Relaxed structures from a DFT study of CCHCHCC adsorbed on Cu(111)

They can include metastable forms and reference structures, such as a clean host or a free molecule. Learned potentials proposed many of the starting structures, and made any amorphous part.

A slab (C5Cu64H2), relaxed in rev-vdW-DF2 with the first 32 atoms held:
71
Lattice="10.2041 0 0 -5.102 8.837 0 0 0 22.5" pbc="T T F"
Cu 1.276 0.736 6
Cu 3.826 0.736 6
Cu 6.378 0.736 6
Cu 8.929 0.736 6
Cu 0 2.946 6
Cu 2.551 2.946 6
Cu 5.102 2.946 6
Cu 7.653 2.946 6
Cu -1.276 5.155 6
Cu 1.275 5.155 6
Cu 3.826 5.155 6
Cu 6.378 5.155 6
Cu -2.551 7.364 6
Cu 0 7.364 6
Cu 2.551 7.364 6
Cu 5.102 7.364 6
Cu 0 0 8.083
Cu 2.551 0 8.083
Cu 5.102 0 8.083
Cu 7.653 0 8.083
Cu -1.276 2.209 8.083
Cu 1.275 2.209 8.083
Cu 3.826 2.209 8.083
Cu 6.378 2.209 8.083
Cu -2.551 4.418 8.083
Cu 0 4.418 8.083
Cu 2.551 4.418 8.083
Cu 5.102 4.418 8.083
Cu -3.827 6.628 8.083
Cu -1.276 6.628 8.083
Cu 1.276 6.628 8.083
Cu 3.826 6.628 8.083
Cu -0.03 1.484 10.145
Cu 2.523 1.495 10.14
Cu 5.08 1.49 10.148
Cu -1.293 3.695 10.134
Cu 3.796 3.692 10.146
Cu -2.568 5.902 10.134
Cu -3.848 8.116 10.144
Cu 7.618 1.486 10.155
Cu 1.28 3.682 10.18
Cu 6.338 3.701 10.163
Cu -0.021 5.91 10.16
Cu 2.524 5.92 10.175
Cu 5.078 5.903 10.154
Cu -1.286 8.11 10.163
Cu 1.247 8.118 10.153
Cu 3.781 8.106 10.176
Cu 1.213 0.74 12.197
Cu 3.743 0.718 12.184
Cu 6.348 0.828 12.232
Cu 8.91 0.776 12.208
Cu -0.031 2.961 12.213
Cu 7.645 2.995 12.192
Cu 1.239 5.131 12.21
Cu -1.314 5.164 12.203
Cu 3.808 5.2 12.201
Cu 6.361 5.196 12.204
Cu -2.595 7.363 12.191
Cu 5.073 7.386 12.213
Cu 5.104 3.032 12.268
Cu -0.043 7.325 12.278
Cu 2.53 7.376 12.34
Cu 2.521 2.973 12.393
C 3.9 2.149 13.494
C 1.3 8.123 13.629
C 5.801 0.071 14.431
C 4.186 1.862 14.836
C 5.086 0.886 15.287
H 3.658 2.435 15.61
H 5.222 0.752 16.364

A slab (C5Cu64H2), relaxed in rev-vdW-DF2 with the first 32 atoms held:
71
Lattice="10.2041 0 0 -5.102 8.837 0 0 0 22.5" pbc="T T F"
Cu 1.276 0.736 6
Cu 3.826 0.736 6
Cu 6.378 0.736 6
Cu 8.929 0.736 6
Cu 0 2.946 6
Cu 2.551 2.946 6
Cu 5.102 2.946 6
Cu 7.653 2.946 6
Cu -1.276 5.155 6
Cu 1.275 5.155 6
Cu 3.826 5.155 6
Cu 6.378 5.155 6
Cu -2.551 7.364 6
Cu 0 7.364 6
Cu 2.551 7.364 6
Cu 5.102 7.364 6
Cu 0 0 8.083
Cu 2.551 0 8.083
Cu 5.102 0 8.083
Cu 7.653 0 8.083
Cu -1.276 2.209 8.083
Cu 1.275 2.209 8.083
Cu 3.826 2.209 8.083
Cu 6.378 2.209 8.083
Cu -2.551 4.418 8.083
Cu 0 4.418 8.083
Cu 2.551 4.418 8.083
Cu 5.102 4.418 8.083
Cu -3.827 6.628 8.083
Cu -1.276 6.628 8.083
Cu 1.276 6.628 8.083
Cu 3.826 6.628 8.083
Cu 2.526 1.51 10.132
Cu 5.072 1.51 10.135
Cu -2.578 5.904 10.148
Cu 2.531 5.891 10.147
Cu 5.073 5.888 10.139
Cu -3.854 8.116 10.142
Cu -1.305 8.136 10.134
Cu 1.25 8.112 10.145
Cu 3.802 8.102 10.136
Cu -0.038 1.49 10.162
Cu 7.644 1.482 10.16
Cu -1.303 3.688 10.176
Cu 1.217 3.68 10.189
Cu 3.794 3.742 10.191
Cu 6.38 3.675 10.185
Cu -0.023 5.904 10.151
Cu 8.899 0.581 12.212
Cu 1.3 0.776 12.168
Cu 3.79 0.791 12.22
Cu 6.285 0.777 12.168
Cu 2.527 2.999 12.219
Cu 5.051 3.008 12.221
Cu -1.308 5.21 12.207
Cu 1.206 5.154 12.198
Cu 6.377 5.157 12.197
Cu -2.549 7.399 12.2
Cu -0.075 7.404 12.201
Cu 2.381 7.368 12.22
Cu 5.194 7.368 12.205
Cu -0.031 2.963 12.349
Cu 7.612 2.959 12.344
Cu 3.787 5.259 12.44
C 3.795 7.012 13.466
C 8.886 2.102 13.61
C 8.897 1.038 14.334
C 3.775 7.468 14.794
C 3.786 8.809 15.212
H 3.746 6.71 15.589
H 8.882 0.188 16.284

A slab (C5Cu64H2), relaxed in rev-vdW-DF2 with the first 32 atoms held:
71
Lattice="10.2041 0 0 -5.102 8.837 0 0 0 22.5" pbc="T T F"
Cu 1.276 0.736 6
Cu 3.826 0.736 6
Cu 6.378 0.736 6
Cu 8.929 0.736 6
Cu 0 2.946 6
Cu 2.551 2.946 6
Cu 5.102 2.946 6
Cu 7.653 2.946 6
Cu -1.276 5.155 6
Cu 1.275 5.155 6
Cu 3.826 5.155 6
Cu 6.378 5.155 6
Cu -2.551 7.364 6
Cu 0 7.364 6
Cu 2.551 7.364 6
Cu 5.102 7.364 6
Cu 0 0 8.083
Cu 2.551 0 8.083
Cu 5.102 0 8.083
Cu 7.653 0 8.083
Cu -1.276 2.209 8.083
Cu 1.275 2.209 8.083
Cu 3.826 2.209 8.083
Cu 6.378 2.209 8.083
Cu -2.551 4.418 8.083
Cu 0 4.418 8.083
Cu 2.551 4.418 8.083
Cu 5.102 4.418 8.083
Cu -3.827 6.628 8.083
Cu -1.276 6.628 8.083
Cu 1.276 6.628 8.083
Cu 3.826 6.628 8.083
Cu -1.304 3.667 10.121
Cu 3.799 3.715 10.136
Cu -2.577 5.908 10.136
Cu -0.026 5.911 10.139
Cu 2.53 5.927 10.134
Cu 5.069 5.926 10.135
Cu -0.027 1.475 10.156
Cu 2.529 1.485 10.15
Cu 5.075 1.485 10.153
Cu 7.63 1.476 10.159
Cu 1.239 3.698 10.151
Cu 6.359 3.694 10.153
Cu -3.821 8.096 10.189
Cu -1.302 8.105 10.177
Cu 1.218 8.104 10.192
Cu 3.796 8.165 10.2
Cu -1.316 5.081 12.112
Cu 1.28 0.732 12.204
Cu 6.303 0.732 12.202
Cu 3.793 0.766 12.22
Cu 0.083 2.964 12.215
Cu 2.551 2.975 12.201
Cu 5.025 2.978 12.201
Cu 7.49 2.958 12.221
Cu 1.283 5.204 12.174
Cu 3.788 5.204 12.216
Cu 6.295 5.197 12.173
Cu 2.527 7.414 12.216
Cu 5.055 7.417 12.219
Cu 8.889 0.817 12.424
Cu -2.59 7.365 12.398
Cu -0.035 7.378 12.391
C -1.308 6.415 13.518
C -1.309 2.425 13.587
C -1.325 3.495 14.295
C -1.304 5.916 14.829
C -1.323 4.558 15.185
H -1.281 6.635 15.659
H -1.326 4.303 16.25

A slab (C5Cu64H2), relaxed in rev-vdW-DF2 with the first 32 atoms held:
71
Lattice="10.2041 0 0 -5.102 8.837 0 0 0 22.5" pbc="T T F"
Cu 1.276 0.736 6
Cu 3.826 0.736 6
Cu 6.378 0.736 6
Cu 8.929 0.736 6
Cu 0 2.946 6
Cu 2.551 2.946 6
Cu 5.102 2.946 6
Cu 7.653 2.946 6
Cu -1.276 5.155 6
Cu 1.275 5.155 6
Cu 3.826 5.155 6
Cu 6.378 5.155 6
Cu -2.551 7.364 6
Cu 0 7.364 6
Cu 2.551 7.364 6
Cu 5.102 7.364 6
Cu 0 0 8.083
Cu 2.551 0 8.083
Cu 5.102 0 8.083
Cu 7.653 0 8.083
Cu -1.276 2.209 8.083
Cu 1.275 2.209 8.083
Cu 3.826 2.209 8.083
Cu 6.378 2.209 8.083
Cu -2.551 4.418 8.083
Cu 0 4.418 8.083
Cu 2.551 4.418 8.083
Cu 5.102 4.418 8.083
Cu -3.827 6.628 8.083
Cu -1.276 6.628 8.083
Cu 1.276 6.628 8.083
Cu 3.826 6.628 8.083
Cu -0.03 1.48 10.139
Cu 5.078 1.496 10.145
Cu 7.629 1.484 10.137
Cu -1.303 3.718 10.128
Cu 1.239 3.697 10.132
Cu 3.802 3.693 10.132
Cu 6.362 3.703 10.133
Cu 2.523 1.496 10.152
Cu -2.573 5.937 10.163
Cu -0.035 5.939 10.168
Cu 2.55 5.872 10.19
Cu 5.056 5.881 10.19
Cu -3.837 8.094 10.172
Cu -1.305 8.146 10.175
Cu 1.235 8.09 10.168
Cu 3.8 8.103 10.151
Cu 1.184 0.743 12.175
Cu 6.398 0.744 12.17
Cu 8.894 0.726 12.224
Cu 3.789 0.93 12.233
Cu -0.077 2.957 12.194
Cu 2.379 2.995 12.221
Cu 5.199 2.998 12.205
Cu 7.656 2.954 12.195
Cu -1.313 5.146 12.204
Cu 1.201 5.201 12.202
Cu 6.383 5.204 12.197
Cu 2.534 7.34 12.218
Cu 5.054 7.35 12.218
Cu -0.036 7.402 12.334
Cu -2.584 7.395 12.353
Cu 3.8 5.083 12.462
C 3.796 3.291 13.472
C -1.296 8.242 13.627
C 3.801 0.457 14.365
C 3.814 2.859 14.807
C 3.81 1.524 15.241
H 3.834 3.63 15.59
H 3.818 1.317 16.315

A slab (C5Cu64H2), relaxed in rev-vdW-DF2 with the first 32 atoms held:
71
Lattice="10.2041 0 0 -5.102 8.837 0 0 0 22.5" pbc="T T F"
Cu 1.276 0.736 6
Cu 3.826 0.736 6
Cu 6.378 0.736 6
Cu 8.929 0.736 6
Cu 0 2.946 6
Cu 2.551 2.946 6
Cu 5.102 2.946 6
Cu 7.653 2.946 6
Cu -1.276 5.155 6
Cu 1.275 5.155 6
Cu 3.826 5.155 6
Cu 6.378 5.155 6
Cu -2.551 7.364 6
Cu 0 7.364 6
Cu 2.551 7.364 6
Cu 5.102 7.364 6
Cu 0 0 8.083
Cu 2.551 0 8.083
Cu 5.102 0 8.083
Cu 7.653 0 8.083
Cu -1.276 2.209 8.083
Cu 1.275 2.209 8.083
Cu 3.826 2.209 8.083
Cu 6.378 2.209 8.083
Cu -2.551 4.418 8.083
Cu 0 4.418 8.083
Cu 2.551 4.418 8.083
Cu 5.102 4.418 8.083
Cu -3.827 6.628 8.083
Cu -1.276 6.628 8.083
Cu 1.276 6.628 8.083
Cu 3.826 6.628 8.083
Cu 2.534 1.47 10.125
Cu 1.257 3.693 10.134
Cu 3.821 3.699 10.125
Cu 6.366 3.705 10.146
Cu -2.555 5.894 10.135
Cu 5.074 5.911 10.141
Cu -3.857 8.115 10.141
Cu -1.301 8.099 10.146
Cu -0.042 1.508 10.171
Cu 5.066 1.494 10.162
Cu 7.593 1.481 10.193
Cu -1.273 3.681 10.17
Cu 0.002 5.889 10.17
Cu 2.499 5.91 10.171
Cu 1.238 8.149 10.193
Cu 3.795 8.119 10.152
Cu 2.592 2.922 12.128
Cu 3.731 0.635 12.219
Cu 1.198 0.72 12.183
Cu 8.853 0.759 12.217
Cu 7.665 2.988 12.21
Cu 5.142 3.08 12.219
Cu -1.316 5.178 12.218
Cu 3.802 5.23 12.183
Cu 6.356 5.215 12.192
Cu -0.03 7.333 12.21
Cu -2.614 7.353 12.192
Cu 2.493 7.419 12.217
Cu 5.045 7.397 12.213
Cu 6.267 0.801 12.424
Cu -0.02 2.947 12.39
Cu 1.264 5.173 12.39
C 1.424 3.598 13.525
C 4.868 1.609 13.586
C 3.947 2.141 14.303
C 1.858 3.349 14.835
C 3.031 2.671 15.198
H 1.229 3.714 15.659
H 3.253 2.545 16.262
